Relaxed structures: Cmcm LaRh(010) on C2/c Y2SiO5(10-1)

10 cells of LaRh(010) on 2 of Y2SiO5(10-1), with [301] along [101]; the film is strained by +4.0% and −1.0% in the plane and −2.4% along its normal. The learned potential PET-MAD placed the film on the substrate, for up to three pairs of terminations. DFT then relaxed up to 6 Å on each side of the interface, with the rest of the substrate held and the rest of the film rigid, and the same atoms of each slab alone.

The interface (40 La, 160 O, 40 Rh, 32 Si and 64 Y atoms), relaxed in r2SCAN+rVV10:
336
Lattice="0 12.4875 0 -13.4079 0 0 0 0 43.2" pbc="T T F"
O -10.424 3.178 6.617
O -3.72 3.178 6.617
O -13.013 9.418 6.591
O -6.309 9.418 6.591
O -11.624 0.654 6.753
O -4.92 0.654 6.753
O -11.823 6.897 6.757
O -5.119 6.897 6.757
Y -11.698 4.808 7.316
Y -4.994 4.808 7.316
Y -11.753 11.051 7.311
Y -5.049 11.051 7.311
Si -10.818 1.858 7.467
Si -4.114 1.858 7.467
O -7.081 4.35 7.546
O -0.377 4.35 7.546
Si -12.64 8.102 7.455
Si -5.936 8.102 7.455
O -9.669 10.589 7.547
O -2.965 10.589 7.547
O -9.497 1.316 8.304
O -2.793 1.316 8.304
Y -7.441 2.315 8.261
Y -0.737 2.315 8.261
O -7.265 7.563 8.282
O -0.561 7.563 8.282
Y -9.325 8.552 8.262
Y -2.621 8.552 8.262
O -11.886 2.506 8.581
O -5.182 2.506 8.581
O -11.584 8.751 8.582
O -4.88 8.751 8.582
O -7.081 0.091 8.949
O -0.377 0.091 8.949
O -9.677 6.327 8.949
O -2.973 6.327 8.949
Y -7.578 5.545 9.352
Y -0.874 5.545 9.352
Y -9.175 11.784 9.357
Y -2.471 11.784 9.357
O -12.025 5.298 9.529
O -5.321 5.298 9.529
O -11.437 11.54 9.525
O -4.733 11.54 9.525
O -7.439 3.351 10.143
O -0.736 3.351 10.143
O -9.323 9.591 10.144
O -2.619 9.591 10.144
Si -10.657 5.924 10.189
Si -3.953 5.924 10.189
Si -12.803 12.168 10.185
Si -6.099 12.168 10.185
Y -11.762 3.095 10.719
Y -5.058 3.095 10.719
Y -11.702 9.342 10.719
Y -4.998 9.342 10.719
O -10.036 4.613 10.924
O -3.332 4.613 10.924
O -6.728 10.858 10.916
O -0.025 10.858 10.916
O -12.49 0.916 11.156
O -5.786 0.916 11.156
O -10.968 7.162 11.155
O -4.264 7.162 11.155
O -7.665 5.852 11.673
O -0.961 5.852 11.673
O -9.094 12.095 11.675
O -2.389 12.095 11.675
O -10.065 2.121 11.96
O -3.361 2.121 11.96
O -13.399 8.365 11.96
O -6.695 8.365 11.96
Y -8.346 3.652 12.151
Y -1.642 3.652 12.151
Y -8.414 9.896 12.151
Y -1.71 9.896 12.151
O -12.759 3.321 12.631
O -6.055 3.321 12.631
O -10.705 9.565 12.631
O -4.001 9.565 12.631
Si -9.445 0.807 12.703
Si -2.741 0.807 12.703
Si -7.315 7.051 12.703
Si -0.611 7.051 12.703
Y -12.559 1.166 13.374
Y -5.855 1.166 13.374
O -8.118 1.431 13.447
O -1.414 1.431 13.447
Y -10.905 7.409 13.374
Y -4.201 7.409 13.374
O -8.642 7.675 13.447
O -1.938 7.675 13.447
O -10.494 0.32 13.849
O -3.79 0.32 13.849
O -12.97 6.564 13.849
O -6.266 6.564 13.849
O -10.494 5.276 14.049
O -3.79 5.276 14.049
O -12.97 11.52 14.049
O -6.266 11.52 14.049
O -8.118 4.165 14.451
O -1.414 4.165 14.451
Y -12.559 4.43 14.524
Y -5.855 4.43 14.524
O -8.642 10.408 14.451
O -1.938 10.408 14.451
Y -10.905 10.674 14.524
Y -4.201 10.674 14.524
Si -9.445 4.789 15.195
Si -2.741 4.789 15.195
Si -7.315 11.032 15.195
Si -0.611 11.032 15.195
O -12.759 2.274 15.267
O -6.055 2.274 15.267
O -10.705 8.518 15.267
O -4.001 8.518 15.267
Y -8.346 1.943 15.747
Y -1.642 1.943 15.747
Y -8.414 8.187 15.747
Y -1.71 8.187 15.747
O -10.065 3.474 15.938
O -3.361 3.474 15.938
O -13.399 9.718 15.938
O -6.695 9.718 15.938
O -9.074 6.005 16.189
O -2.37 6.005 16.189
O -7.686 12.249 16.189
O -0.982 12.249 16.189
O -12.426 4.715 16.776
O -5.722 4.715 16.776
O -11.038 10.959 16.776
O -4.334 10.959 16.776
O -10.047 1.002 17.026
O -3.344 1.002 17.026
O -6.713 7.246 17.026
O -0.009 7.246 17.026
Y -11.765 2.533 17.218
Y -5.062 2.533 17.218
Y -11.698 8.777 17.218
Y -4.994 8.777 17.218
O -7.353 2.202 17.698
O -0.649 2.202 17.698
O -9.407 8.446 17.698
O -2.703 8.446 17.698
Si -12.797 5.932 17.769
Si -6.093 5.932 17.769
Si -10.667 12.175 17.769
Si -3.963 12.175 17.769
Y -7.553 0.046 18.44
Y -0.849 0.046 18.44
Y -9.207 6.29 18.44
Y -2.503 6.29 18.44
O -11.994 0.312 18.513
O -5.29 0.312 18.513
O -11.47 6.556 18.513
O -4.766 6.556 18.513
O -7.142 5.444 18.915
O -0.438 5.444 18.915
O -9.618 11.688 18.915
O -2.914 11.688 18.915
O -9.618 4.157 19.115
O -2.914 4.157 19.115
O -7.142 10.4 19.115
O -0.438 10.4 19.115
O -11.994 3.046 19.518
O -5.29 3.046 19.518
O -11.47 9.289 19.518
O -4.766 9.289 19.518
Y -7.553 3.311 19.59
Y -0.849 3.311 19.59
Y -9.207 9.555 19.59
Y -2.503 9.555 19.59
O -7.353 1.155 20.333
O -0.649 1.155 20.333
Si -10.667 3.669 20.262
Si -3.963 3.669 20.262
O -9.407 7.399 20.333
O -2.703 7.399 20.333
Si -12.797 9.913 20.262
Si -6.093 9.913 20.262
Y -11.765 0.824 20.813
Y -5.062 0.824 20.813
Y -11.698 7.068 20.813
Y -4.994 7.068 20.813
O -10.044 2.349 20.997
O -3.334 2.333 20.961
O -6.724 8.587 20.964
O -0.024 8.59 20.963
O -11.032 4.885 21.244
O -5.71 11.138 21.233
O -4.304 4.882 21.267
O -12.443 11.137 21.253
O -7.637 3.581 21.85
O -9.092 9.853 21.847
O -1.015 3.613 21.869
O -2.385 9.855 21.873
O -13.386 6.134 22.051
O -6.624 6.111 22.1
O -10.184 12.353 22.209
O -3.342 12.37 22.216
Y -8.355 1.382 22.275
Y -1.687 1.44 22.325
Y -8.383 7.63 22.253
Y -1.696 7.687 22.285
O -6.018 1.087 22.737
O -10.697 7.272 22.749
O -12.82 1.147 22.817
Si -7.247 4.795 22.844
Si -0.596 4.847 22.827
O -4.003 7.35 22.795
Si -9.463 11.036 22.887
Si -2.708 11.036 22.937
Y -10.818 5.092 23.478
Y -4.145 5.202 23.505
O -8.576 5.448 23.54
Y -5.865 11.397 23.461
Y -12.477 11.459 23.504
O -8.125 11.736 23.529
O -1.901 5.544 23.551
O -1.357 11.576 23.698
O -3.586 3 23.922
O -6.325 9.222 23.877
O -12.983 9.264 23.897
O -12.947 4.313 23.951
O -6.171 4.297 23.976
O -10.484 10.485 24.037
O -3.819 10.527 24.028
O -10.482 2.92 24.11
O -8.014 1.952 24.472
O -8.692 8.145 24.481
Y -5.722 2.138 24.58
Y -10.977 8.281 24.6
Y -12.576 2.211 24.707
O -1.966 8.24 24.667
Y -4.309 8.414 24.668
O -1.568 1.587 24.893
Si -0.488 8.75 25.133
Si -7.357 8.865 25.076
Si -9.308 2.634 25.197
O -6.018 0.055 25.321
Si -2.777 2.631 25.295
O -10.622 6.191 25.337
O -12.562 0.131 25.479
O -3.953 6.35 25.481
O -13.119 7.412 25.656
Y -1.824 6.035 25.892
Y -8.464 6.127 25.917
O -6.642 7.653 25.911
O -8.864 3.949 26.007
O -2.008 3.863 25.997
O -7.724 10.153 25.96
Y -8.181 12.342 25.97
Y -1.169 12.06 26.108
O -9.795 1.464 26.213
O -3.976 2.038 26.261
O -0.552 9.896 26.286
La -11.87 6.02 27.407
La -4.963 12.213 27.451
La -5.1 6.856 27.78
La -11.46 0.776 27.877
La -2.018 9.064 28.23
La -11.85 9.784 28.231
La -1.277 3.018 28.29
La -8.805 3.323 28.329
La -5.144 3.365 28.326
La -7.838 9.374 28.256
Rh -9.928 7.376 28.441
Rh -12.042 3.444 28.479
Rh -4.818 9.392 28.48
Rh -1.177 6.609 28.618
Rh -7.063 0.447 28.654
Rh -2.721 11.535 28.706
Rh -7.595 5.742 28.753
Rh -9.447 11.509 28.802
Rh -0.298 0.029 28.876
Rh -3.175 4.907 29.005
Rh -12.788 8.218 30.037
Rh -2.19 0.893 30.642
Rh -6.056 2.085 30.598
Rh -0.598 4.57 30.585
Rh -10.255 3.138 30.657
Rh -7.331 10.841 30.662
Rh -11.549 11.876 30.73
Rh -5.023 5.724 30.798
Rh -8.751 7.136 30.807
Rh -3.355 9.548 30.841
La -11.384 5.769 31.04
La -8.84 0.751 31.17
La -2.187 6.986 31.247
La -4.763 12.016 31.163
La -12.829 1.988 31.297
La -6.05 8.233 31.253
La -10.046 9.478 31.304
La -0.714 10.743 31.266
La -3.364 3.193 31.427
La -7.435 4.512 31.369
La -2.065 0.755 33.791
La -6.088 2.004 33.791
La -10.11 3.253 33.791
La -0.724 4.502 33.791
La -4.747 5.75 33.791
La -8.769 6.999 33.791
La -12.792 8.248 33.791
La -3.406 9.497 33.791
La -7.428 10.745 33.791
La -11.451 11.994 33.791
Rh -8.765 0.761 34.305
Rh -12.787 2.009 34.305
Rh -3.402 3.258 34.305
Rh -7.424 4.507 34.305
Rh -11.446 5.756 34.305
Rh -2.061 7.004 34.305
Rh -6.083 8.253 34.305
Rh -10.106 9.502 34.305
Rh -0.72 10.751 34.305
Rh -4.742 11.999 34.305
Rh -6.764 0.123 36.244
Rh -10.787 1.372 36.244
Rh -1.401 2.62 36.244
Rh -5.424 3.869 36.244
Rh -9.446 5.118 36.244
Rh -0.06 6.367 36.244
Rh -4.083 7.615 36.244
Rh -8.105 8.864 36.244
Rh -12.128 10.113 36.244
Rh -2.742 11.362 36.244
La -0.057 0.12 36.819
La -4.08 1.369 36.819
La -8.102 2.618 36.819
La -12.124 3.867 36.819
La -2.739 5.115 36.819
La -6.761 6.364 36.819
La -10.784 7.613 36.819
La -1.398 8.862 36.819
La -5.42 10.11 36.819
La -9.443 11.359 36.819

The strained slab of Cmcm LaRh(010) alone (40 La and 40 Rh atoms), relaxed in r2SCAN+rVV10:
80
Lattice="0 12.4875 0 -13.4079 0 0 0 0 21.6" pbc="T T F"
La -6.776 0.165 6.401
La -10.798 1.414 6.401
La -1.412 2.663 6.401
La -5.435 3.912 6.401
La -9.457 5.16 6.401
La -0.072 6.409 6.401
La -4.094 7.658 6.401
La -8.116 8.907 6.401
La -12.139 10.155 6.401
La -2.753 11.404 6.401
Rh -0.075 0.171 7.047
Rh -4.097 1.42 7.047
Rh -8.12 2.669 7.047
Rh -12.142 3.918 7.047
Rh -2.756 5.167 7.047
Rh -6.779 6.415 7.047
Rh -10.801 7.664 7.047
Rh -1.415 8.913 7.047
Rh -5.438 10.162 7.047
Rh -9.46 11.41 7.047
Rh -2.085 0.796 8.92
Rh -6.108 2.045 8.92
Rh -10.13 3.294 8.92
Rh -0.744 4.542 8.92
Rh -4.767 5.791 8.92
Rh -8.789 7.04 8.92
Rh -12.812 8.289 8.92
Rh -3.426 9.537 8.92
Rh -7.448 10.786 8.92
Rh -11.471 12.035 8.92
La -8.787 0.796 9.528
La -12.81 2.044 9.528
La -3.424 3.293 9.528
La -7.447 4.542 9.528
La -11.469 5.791 9.528
La -2.084 7.039 9.528
La -6.106 8.288 9.528
La -10.128 9.537 9.528
La -0.743 10.786 9.528
La -4.765 12.034 9.528
La -2.085 0.793 12
La -6.107 2.042 12
La -10.129 3.291 12
La -0.744 4.54 12
La -4.766 5.788 12
La -8.789 7.037 12
La -12.811 8.286 12
La -3.425 9.534 12
La -7.448 10.783 12
La -11.47 12.032 12
Rh -8.784 0.798 12.514
Rh -12.807 2.047 12.514
Rh -3.421 3.296 12.514
Rh -7.443 4.545 12.514
Rh -11.466 5.793 12.514
Rh -2.08 7.042 12.514
Rh -6.103 8.291 12.514
Rh -10.125 9.54 12.514
Rh -0.739 10.788 12.514
Rh -4.762 12.037 12.514
Rh -6.784 0.161 14.454
Rh -10.806 1.41 14.454
Rh -1.421 2.658 14.454
Rh -5.443 3.907 14.454
Rh -9.465 5.156 14.454
Rh -0.08 6.405 14.454
Rh -4.102 7.653 14.454
Rh -8.124 8.902 14.454
Rh -12.147 10.151 14.454
Rh -2.761 11.4 14.454
La -0.077 0.158 15.028
La -4.099 1.407 15.028
La -8.121 2.656 15.028
La -12.144 3.905 15.028
La -2.758 5.153 15.028
La -6.78 6.402 15.028
La -10.803 7.651 15.028
La -1.417 8.9 15.028
La -5.44 10.148 15.028
La -9.462 11.397 15.028

The interface (40 La, 160 O, 40 Rh, 32 Si and 64 Y atoms), relaxed in r2SCAN+rVV10:
336
Lattice="0 12.4875 0 -13.4079 0 0 0 0 43.2" pbc="T T F"
O -9.46 6.205 6.503
O -2.756 6.205 6.503
O -7.301 12.444 6.505
O -0.597 12.444 6.505
O -12.034 5.324 6.942
O -5.33 5.324 6.942
O -11.432 11.562 6.94
O -4.728 11.562 6.94
Y -7.505 5.537 7.09
Y -0.8 5.537 7.09
Y -9.258 11.778 7.086
Y -2.554 11.778 7.086
Si -10.624 5.902 7.571
Si -3.92 5.902 7.571
Si -12.84 12.144 7.573
Si -6.136 12.144 7.573
O -7.407 3.556 7.696
O -0.704 3.556 7.696
O -9.353 9.799 7.697
O -2.649 9.799 7.697
Y -11.947 3.179 8.204
Y -5.243 3.179 8.204
Y -11.516 9.421 8.204
Y -4.812 9.421 8.204
O -12.511 0.965 8.511
O -5.807 0.965 8.511
O -10.191 4.616 8.512
O -3.487 4.616 8.512
O -10.945 7.208 8.514
O -4.24 7.208 8.514
O -13.268 10.86 8.518
O -6.564 10.86 8.518
O -7.731 5.846 9.229
O -1.027 5.846 9.229
O -9.031 12.091 9.225
O -2.327 12.091 9.225
O -10.101 2.072 9.345
O -3.397 2.072 9.345
O -13.364 8.314 9.346
O -6.66 8.314 9.346
Y -8.448 3.655 9.623
Y -1.744 3.655 9.623
Y -8.31 9.901 9.624
Y -1.606 9.901 9.624
O -12.797 3.321 10.134
O -6.093 3.321 10.134
O -10.667 9.565 10.135
O -3.963 9.565 10.135
Si -9.475 0.823 10.176
Si -2.771 0.823 10.176
Si -7.286 7.066 10.18
Si -0.582 7.066 10.18
Y -12.61 1.146 10.801
Y -5.906 1.146 10.801
Y -10.854 7.391 10.803
Y -4.15 7.391 10.803
O -8.174 1.468 10.936
O -1.47 1.468 10.936
O -8.587 7.712 10.938
O -1.883 7.712 10.938
O -10.54 0.327 11.295
O -3.836 0.327 11.295
O -12.926 6.572 11.301
O -6.222 6.572 11.301
O -10.487 5.271 11.537
O -3.783 5.271 11.537
O -12.979 11.515 11.537
O -6.275 11.515 11.537
O -8.118 4.165 11.94
O -1.414 4.165 11.94
O -8.642 10.408 11.94
O -1.938 10.408 11.94
Y -12.559 4.43 12.012
Y -5.855 4.43 12.012
Y -10.905 10.674 12.012
Y -4.201 10.674 12.012
Si -9.445 4.789 12.684
Si -2.741 4.789 12.684
Si -7.315 11.032 12.684
Si -0.611 11.032 12.684
O -12.759 2.274 12.755
O -6.055 2.274 12.755
O -10.705 8.518 12.755
O -4.001 8.518 12.755
Y -8.346 1.943 13.235
Y -1.642 1.943 13.235
Y -8.414 8.187 13.235
Y -1.71 8.187 13.235
O -10.065 3.474 13.426
O -3.361 3.474 13.426
O -13.399 9.718 13.426
O -6.695 9.718 13.426
O -9.074 6.005 13.677
O -2.37 6.005 13.677
O -7.686 12.249 13.677
O -0.982 12.249 13.677
O -12.426 4.715 14.264
O -5.722 4.715 14.264
O -11.038 10.959 14.264
O -4.334 10.959 14.264
O -10.047 1.002 14.515
O -3.344 1.002 14.515
O -6.713 7.246 14.515
O -0.009 7.246 14.515
Y -11.765 2.533 14.706
Y -5.062 2.533 14.706
Y -11.698 8.777 14.706
Y -4.994 8.777 14.706
O -7.353 2.202 15.186
O -0.649 2.202 15.186
O -9.407 8.446 15.186
O -2.703 8.446 15.186
Si -12.797 5.932 15.257
Si -6.093 5.932 15.257
Si -10.667 12.175 15.257
Si -3.963 12.175 15.257
Y -7.553 0.046 15.929
Y -0.849 0.046 15.929
Y -9.207 6.29 15.929
Y -2.503 6.29 15.929
O -11.994 0.312 16.001
O -5.29 0.312 16.001
O -11.47 6.556 16.001
O -4.766 6.556 16.001
O -7.142 5.444 16.404
O -0.438 5.444 16.404
O -9.618 11.688 16.404
O -2.914 11.688 16.404
O -9.618 4.157 16.604
O -2.914 4.157 16.604
O -7.142 10.4 16.604
O -0.438 10.4 16.604
O -11.994 3.046 17.006
O -5.29 3.046 17.006
O -11.47 9.289 17.006
O -4.766 9.289 17.006
Y -7.553 3.311 17.078
Y -0.849 3.311 17.078
Y -9.207 9.555 17.078
Y -2.503 9.555 17.078
O -7.353 1.155 17.821
O -0.649 1.155 17.821
Si -10.667 3.669 17.75
Si -3.963 3.669 17.75
O -9.407 7.399 17.821
O -2.703 7.399 17.821
Si -12.797 9.913 17.75
Si -6.093 9.913 17.75
Y -11.765 0.824 18.301
Y -5.062 0.824 18.301
Y -11.698 7.068 18.301
Y -4.994 7.068 18.301
O -10.047 2.355 18.492
O -3.344 2.355 18.492
O -6.713 8.599 18.492
O -0.009 8.599 18.492
O -11.038 4.886 18.743
O -4.334 4.886 18.743
O -12.426 11.13 18.743
O -5.722 11.13 18.743
O -7.686 3.596 19.33
O -0.982 3.596 19.33
O -9.074 9.84 19.33
O -2.37 9.84 19.33
O -13.399 6.127 19.581
O -6.695 6.127 19.581
O -10.065 12.37 19.581
O -3.361 12.37 19.581
Y -8.346 1.414 19.772
Y -1.642 1.414 19.772
Y -8.414 7.658 19.772
Y -1.71 7.658 19.772
O -12.759 1.083 20.252
O -6.055 1.083 20.252
Si -7.315 4.812 20.323
Si -0.611 4.812 20.323
O -10.705 7.327 20.252
O -4.001 7.327 20.252
Si -9.445 11.056 20.323
Si -2.741 11.056 20.323
Y -10.843 5.157 21.01
Y -4.182 5.175 20.992
Y -12.62 11.437 21.036
Y -5.878 11.389 20.981
O -1.916 5.441 21.105
O -8.609 5.467 21.1
O -8.138 11.67 21.105
O -1.446 11.722 21.095
O -12.893 4.295 21.378
O -6.219 4.303 21.415
O -3.841 10.526 21.399
O -10.568 10.56 21.392
O -13.017 9.12 21.503
O -10.434 2.893 21.614
O -3.746 2.958 21.577
O -6.302 9.198 21.655
O -8.082 1.866 22.039
O -1.994 8.135 22.038
Y -12.522 2.214 22.106
Y -5.819 2.21 22.086
Y -10.912 8.463 22.053
Y -4.248 8.457 22.147
O -1.375 1.969 22.165
O -8.663 8.19 22.169
Si -0.686 8.852 22.674
Si -9.346 2.583 22.779
Si -2.725 2.633 22.8
O -5.949 0.047 22.873
O -4.104 6.338 22.906
O -10.785 6.366 22.887
Si -7.339 8.854 22.864
O -12.684 0.155 22.981
Y -1.855 6.117 23.412
Y -8.215 12.346 23.423
O -0.947 10.204 23.476
O -9.014 3.927 23.574
Y -8.51 6.046 23.595
Y -1.516 12.331 23.617
O -2.518 3.98 23.657
O -7.589 10.192 23.721
O -3.303 1.466 23.784
O -6.782 7.671 23.848
O -0.23 7.784 23.84
O -9.761 1.502 23.941
O -0.016 5.088 24.163
O -10.067 11.344 24.241
O -6.061 2.388 24.299
O -11.996 2.758 24.286
O -11.26 8.866 24.274
O -3.375 11.331 24.402
O -4.182 8.727 24.459
O -6.626 5.075 24.559
Y -5.025 0.344 24.794
Y -11.761 6.571 24.834
Y -4.999 6.558 24.918
Y -11.72 0.291 25.046
Si -12.989 3.804 25.039
Si -10.441 10.02 25.082
Si -6.369 3.634 25.289
Si -3.671 10.017 25.321
O -9.737 5.79 25.421
O -2.816 6.11 25.451
Y -0.091 9.617 25.486
O -0.424 11.956 25.531
O -7.216 12.396 25.472
Y -9.984 3.57 25.617
O -0.76 2.941 25.708
Y -2.694 3.963 25.876
O -9.261 9.397 25.977
Y -7.244 10.315 25.952
O -4.941 3.876 26.102
O -12.026 4.532 26.149
O -11.575 10.637 26.107
O -7.694 3.32 26.216
O -2.338 9.614 26.191
O -4.976 10.607 26.189
La -8.288 1.048 27.585
La -2.273 7.346 27.657
Rh -11.039 1.225 27.819
La -1.234 11.487 27.925
La -0.01 2.566 28.049
Rh -13.016 8.106 28.002
La -7.87 4.944 28.214
La -10.406 9.723 28.174
La -11.691 5.804 28.286
La -4.36 3.34 28.504
La -4.988 11.829 28.485
Rh -2.585 1.016 28.664
Rh -5.131 6.216 28.7
La -6.334 8.408 28.699
Rh -10.195 3.607 28.757
Rh -1.608 4.619 28.798
Rh -7.641 10.826 28.844
Rh -6.564 2.171 29.288
Rh -9.288 7.413 29.449
Rh -3.446 9.763 29.559
Rh -1.004 9.068 30.148
Rh -9.726 11.753 30.492
Rh -0.419 0.575 30.613
Rh -11.643 8.1 30.586
Rh -12.559 4.144 30.663
Rh -3.286 5.5 30.708
Rh -4.38 1.563 30.932
Rh -8.54 3.019 30.876
Rh -7.062 6.63 30.927
La -11.101 1.655 31.023
Rh -5.79 10.371 31.026
La -0.507 6.639 31.19
La -12.431 10.587 31.245
La -1.783 2.94 31.333
La -7.206 0.385 31.441
La -4.306 7.837 31.43
La -8.56 9.224 31.449
La -2.942 11.702 31.426
La -5.849 4.221 31.529
La -9.852 5.403 31.451
La -0.433 0.443 33.869
La -4.455 1.692 33.869
La -8.477 2.941 33.869
La -12.5 4.19 33.869
La -3.114 5.439 33.869
La -7.137 6.687 33.869
La -11.159 7.936 33.869
La -1.774 9.185 33.869
La -5.796 10.434 33.869
La -9.818 11.682 33.869
Rh -7.132 0.449 34.383
Rh -11.155 1.698 34.383
Rh -1.769 2.946 34.383
Rh -5.792 4.195 34.383
Rh -9.814 5.444 34.383
Rh -0.428 6.692 34.383
Rh -4.451 7.941 34.383
Rh -8.473 9.19 34.383
Rh -12.495 10.439 34.383
Rh -3.11 11.688 34.383
Rh -9.154 1.06 36.323
Rh -13.177 2.309 36.323
Rh -3.791 3.557 36.323
Rh -7.814 4.806 36.323
Rh -11.836 6.055 36.323
Rh -2.45 7.304 36.323
Rh -6.473 8.552 36.323
Rh -10.495 9.801 36.323
Rh -1.109 11.05 36.323
Rh -5.132 12.299 36.323
La -2.447 1.057 36.897
La -6.47 2.306 36.897
La -10.492 3.555 36.897
La -1.106 4.804 36.897
La -5.129 6.052 36.897
La -9.151 7.301 36.897
La -13.174 8.55 36.897
La -3.788 9.799 36.897
La -7.81 11.047 36.897
La -11.833 12.296 36.897
